Relaxed point defects in VTa2C3 (P-3m1)

Each is one defect in a periodic cell, named by the atoms that it adds and removes. Nearby atoms may have rearranged, and its site needn't be the most stable one. Unless it was free, the lattice is the bulk crystal's, which may come from another functional.

One C vacancy (C35Ta24V12, net moment 0.2 μB), relaxed in r2SCAN:
71
Lattice="6.2139 -0.0057 7.5089 3.1069 -5.3885 -7.5048 3.1069 5.3999 -7.513" pbc="T T T"
C 6.217 0.013 -11.271
Ta 4.623 0.889 -9.986
Ta 7.802 0.882 -9.986
Ta 6.212 -1.754 -9.933
C 4.676 -0.874 -8.687
C 7.752 -0.876 -8.687
V 4.718 -2.651 -7.522
V 7.718 -2.646 -7.532
V 3.134 0.02 -7.5
V 9.29 0.014 -7.5
V 6.222 -0.151 -7.441
V 4.526 2.777 -7.447
C 4.683 0.909 -6.369
C 7.75 0.917 -6.369
C 6.209 3.575 -6.37
C 4.663 -4.49 -6.324
C 3.103 -1.795 -6.325
C 6.223 -1.787 -6.322
C 9.329 -1.795 -6.32
C 10.877 0.896 -6.328
C 3.11 3.588 -6.327
Ta 6.214 1.802 -5.168
Ta 3.106 -3.594 -5.103
Ta 6.206 -3.563 -5.085
Ta 4.655 -0.898 -5.067
Ta 7.785 -0.878 -5.061
Ta 10.905 -0.906 -5.083
Ta 3.114 1.776 -5.065
Ta 9.325 1.796 -5.071
Ta 4.662 4.503 -5.07
C 1.556 -2.7 -3.76
C 4.655 -2.695 -3.761
C 3.102 -0.009 -3.752
C 9.334 0.005 -3.751
C 6.206 -5.381 -3.747
C 7.775 -2.694 -3.744
C 6.216 0.015 -3.745
C 1.55 2.691 -3.747
C 4.669 2.691 -3.746
C 7.756 2.695 -3.746
Ta 3.11 -1.752 -2.477
Ta 7.763 -4.5 -2.393
Ta 6.184 -1.815 -2.424
Ta 9.316 -1.788 -2.397
Ta 1.561 0.902 -2.397
Ta 4.66 0.901 -2.399
Ta 7.769 0.901 -2.399
Ta 6.214 3.6 -2.403
Ta 9.352 3.582 -2.428
C 6.19 -3.59 -1.176
C 9.32 -3.594 -1.153
C 1.56 -0.918 -1.178
C 4.655 -0.918 -1.178
C 7.762 -0.897 -1.182
C 3.109 1.805 -1.183
C 9.343 1.805 -1.179
C 7.772 4.494 -1.187
C 6.214 1.8 -1.149
V 7.706 -2.66 -0.014
V 6.203 -0.07 -0.023
V 3.111 -0.04 0.01
V 7.828 2.725 -0.026
V 9.324 5.318 -0.017
V 4.788 -2.612 0.066
C 6.202 -1.797 1.186
C 4.657 0.902 1.185
C 7.763 0.889 1.186
Ta 4.635 -0.896 2.448
Ta 7.744 -0.925 2.425
Ta 6.214 1.796 2.394
C 6.209 0.004 3.763
